Relaxed crystal structures

Hf7SiO16 (P1), relaxed in HSE06:
{"group": "P1", "cell": {"a": 7.306, "b": 7.371, "c": 10.13, "alpha": 84.33, "beta": 84.35, "gamma": 86.31}, "sites": [["Hf", "1a", 0, 0, 0], ["Hf", "1a", 0.001, 0.0227, 0.4892], ["Hf", "1a", 0.1681, 0.2608, 0.2178], ["Hf", "1a", 0.1896, 0.2356, 0.7386], ["Hf", "1a", 0.2018, 0.7296, 0.2296], ["Hf", "1a", 0.2289, 0.7096, 0.7059], ["Hf", "1a", 0.4603, 0.0567, 0.4991], ["Hf", "1a", 0.4918, 0.4972, 0.9873], ["Hf", "1a", 0.6577, 0.7802, 0.2154], ["Hf", "1a", 0.6763, 0.763, 0.7281], ["Hf", "1a", 0.7002, 0.2378, 0.2248], ["Hf", "1a", 0.7156, 0.2253, 0.7224], ["Hf", "1a", 0.9446, 0.5396, 0.4895], ["Hf", "1a", 0.9741, 0.5514, 0.9828], ["Si", "1a", 0.4909, 0.0577, 0.9862], ["Si", "1a", 0.5128, 0.5301, 0.4712], ["O", "1a", 0.037, 0.7956, 0.3965], ["O", "1a", 0.0615, 0.7941, 0.8818], ["O", "1a", 0.1136, 0.4807, 0.3271], ["O", "1a", 0.1295, 0.9953, 0.1679], ["O", "1a", 0.1507, 0.4658, 0.828], ["O", "1a", 0.189, 0.9853, 0.6319], ["O", "1a", 0.2343, 0.5277, 0.0877], ["O", "1a", 0.2473, 0.1105, 0.388], ["O", "1a", 0.274, 0.089, 0.9197], ["O", "1a", 0.3021, 0.5161, 0.569], ["O", "1a", 0.4198, 0.6767, 0.3398], ["O", "1a", 0.4318, 0.6694, 0.8287], ["O", "1a", 0.4329, 0.2152, 0.1202], ["O", "1a", 0.4509, 0.8437, 0.0866], ["O", "1a", 0.4516, 0.193, 0.6629], ["O", "1a", 0.4859, 0.7936, 0.5869], ["O", "1a", 0.5383, 0.3255, 0.4026], ["O", "1a", 0.5602, 0.2717, 0.8979], ["O", "1a", 0.6244, 0.9644, 0.8527], ["O", "1a", 0.6259, 0.9913, 0.3332], ["O", "1a", 0.6491, 0.5067, 0.14], ["O", "1a", 0.6644, 0.479, 0.6087], ["O", "1a", 0.7225, 0.0341, 0.0825], ["O", "1a", 0.7226, 0.6127, 0.3885], ["O", "1a", 0.7485, 0.0161, 0.5988], ["O", "1a", 0.7512, 0.5734, 0.8821], ["O", "1a", 0.9096, 0.2029, 0.3427], ["O", "1a", 0.9289, 0.7369, 0.1273], ["O", "1a", 0.9363, 0.1651, 0.8373], ["O", "1a", 0.9495, 0.7025, 0.6424], ["O", "1a", 0.9558, 0.2955, 0.0898], ["O", "1a", 0.9843, 0.2886, 0.5981]]}

Hf7ZrO16 (P1), relaxed in HSE06:
{"group": "P1", "cell": {"a": 7.139, "b": 7.146, "c": 7.272, "alpha": 119.27, "beta": 119.19, "gamma": 90.31}, "sites": [["Hf", "1a", 0, 0, 0], ["Hf", "1a", 0.0166, 0.0165, 0.5], ["Hf", "1a", 0.0327, 0.5325, 0.5654], ["Hf", "1a", 0.0494, 0.5492, 0.0653], ["Hf", "1a", 0.4999, 0.4995, 0.0003], ["Hf", "1a", 0.5325, 0.0316, 0.5648], ["Hf", "1a", 0.5494, 0.0488, 0.065], ["Zr", "1a", 0.5171, 0.516, 0.5012], ["O", "1a", 0.0032, 0.8606, 0.6663], ["O", "1a", 0.1224, 0.3711, 0.7642], ["O", "1a", 0.178, 0.9272, 0.3014], ["O", "1a", 0.187, 0.5457, 0.3973], ["O", "1a", 0.3221, 0.1786, 0.166], ["O", "1a", 0.37, 0.7258, 0.8969], ["O", "1a", 0.3904, 0.1392, 0.801], ["O", "1a", 0.4094, 0.6591, 0.2637], ["O", "1a", 0.5035, 0.3598, 0.6666], ["O", "1a", 0.6229, 0.8721, 0.7648], ["O", "1a", 0.6779, 0.4267, 0.3004], ["O", "1a", 0.6879, 0.0456, 0.3979], ["O", "1a", 0.8218, 0.6799, 0.1661], ["O", "1a", 0.8695, 0.2266, 0.8977], ["O", "1a", 0.8923, 0.6404, 0.802], ["O", "1a", 0.9098, 0.1588, 0.2644]]}

Hf3ZrO8 (P1), relaxed in HSE06:
{"group": "P1", "cell": {"a": 5.039, "b": 5.067, "c": 5.25, "alpha": 90.09, "beta": 90.02, "gamma": 90.12}, "sites": [["Hf", "1a", 0, 0, 0], ["Hf", "1a", -0.0001, 0.5007, 0.4351], ["Hf", "1a", 0.534, 0.5004, 0.9351], ["Zr", "1a", 0.5325, 0.0007, 0.4992], ["O", "1a", 0.1975, 0.1436, 0.3343], ["O", "1a", 0.2005, 0.6443, 0.1039], ["O", "1a", 0.3356, 0.1428, 0.8351], ["O", "1a", 0.3362, 0.6408, 0.6033], ["O", "1a", 0.731, 0.252, 0.198], ["O", "1a", 0.7313, 0.751, 0.2358], ["O", "1a", 0.8046, 0.2508, 0.6992], ["O", "1a", 0.8058, 0.7501, 0.7366]]}

Hf15SiO32 (P1), relaxed in HSE06:
{"group": "P1", "cell": {"a": 7.353, "b": 7.423, "c": 10.204, "alpha": 84.03, "beta": 82.71, "gamma": 87.65}, "sites": [["Hf", "1a", 0, 0, 0], ["Hf", "1a", -0.0013, 0.0087, 0.5006], ["Hf", "1a", 0.1641, 0.2588, 0.2261], ["Hf", "1a", 0.2054, 0.7178, 0.2239], ["Hf", "1a", 0.2133, 0.7148, 0.7206], ["Hf", "1a", 0.4445, 0.0577, 0.5091], ["Hf", "1a", 0.458, 0.0504, 0.9974], ["Hf", "1a", 0.4908, 0.5153, 0.4988], ["Hf", "1a", 0.5005, 0.5083, 0.0013], ["Hf", "1a", 0.6669, 0.7594, 0.7294], ["Hf", "1a", 0.6677, 0.7601, 0.2283], ["Hf", "1a", 0.7029, 0.2169, 0.2297], ["Hf", "1a", 0.7271, 0.2241, 0.731], ["Hf", "1a", 0.962, 0.5484, 0.5027], ["Hf", "1a", 0.9618, 0.5391, 0.9961], ["Si", "1a", 0.1569, 0.2465, 0.7472], ["O", "1a", 0.0065, 0.2838, 0.6106], ["O", "1a", 0.0481, 0.8024, 0.3865], ["O", "1a", 0.06, 0.7837, 0.8916], ["O", "1a", 0.1051, 0.474, 0.3295], ["O", "1a", 0.1156, 0.4485, 0.8146], ["O", "1a", 0.1948, 0.9782, 0.6342], ["O", "1a", 0.1987, 0.992, 0.1299], ["O", "1a", 0.2223, 0.5155, 0.0849], ["O", "1a", 0.2229, 0.573, 0.5617], ["O", "1a", 0.2417, 0.1083, 0.3913], ["O", "1a", 0.2454, 0.116, 0.8813], ["O", "1a", 0.3713, 0.2639, 0.6465], ["O", "1a", 0.4221, 0.6546, 0.3255], ["O", "1a", 0.4223, 0.6528, 0.8329], ["O", "1a", 0.4412, 0.2477, 0.1378], ["O", "1a", 0.4705, 0.7746, 0.0848], ["O", "1a", 0.4824, 0.7814, 0.5911], ["O", "1a", 0.5507, 0.2958, 0.4006], ["O", "1a", 0.5676, 0.2922, 0.8963], ["O", "1a", 0.6002, 0.9747, 0.3348], ["O", "1a", 0.6192, 0.9736, 0.8337], ["O", "1a", 0.6967, 0.4798, 0.6333], ["O", "1a", 0.7008, 0.4904, 0.1357], ["O", "1a", 0.7201, 0.0491, 0.5883], ["O", "1a", 0.7244, 0.0186, 0.0884], ["O", "1a", 0.7434, 0.6121, 0.3936], ["O", "1a", 0.7497, 0.6005, 0.8895], ["O", "1a", 0.9168, 0.1663, 0.3365], ["O", "1a", 0.9303, 0.7544, 0.6346], ["O", "1a", 0.9443, 0.152, 0.8283], ["O", "1a", 0.943, 0.744, 0.1329], ["O", "1a", 0.9694, 0.2681, 0.087]]}

HfZrO4 (P21), relaxed in HSE06:
{"group": "P2_1", "cell": {"a": 5.046, "b": 5.072, "c": 5.256, "beta": 90.04}, "sites": [["Hf", "2a", 0.233, 0, 0.0322], ["Zr", "2a", 0.2342, 0.5011, 0.4686], ["O", "2a", 0.0356, 0.2505, 0.7314], ["O", "2a", 0.037, 0.7508, 0.7706], ["O", "2a", 0.4306, 0.1426, 0.3651], ["O", "2a", 0.434, 0.6453, 0.1347]]}

HfTiO4 (P21212), relaxed in HSE06:
{"group": "P2_12_12", "cell": {"a": 4.7, "b": 5.08, "c": 5.621}, "sites": [["Hf", "2a", 0, 0, 0.0817], ["Ti", "2b", 0, 0.5, 0.427], ["O", "4c", 0.2177, 0.3403, 0.1473], ["O", "4c", 0.2359, 0.8245, 0.3758]]}
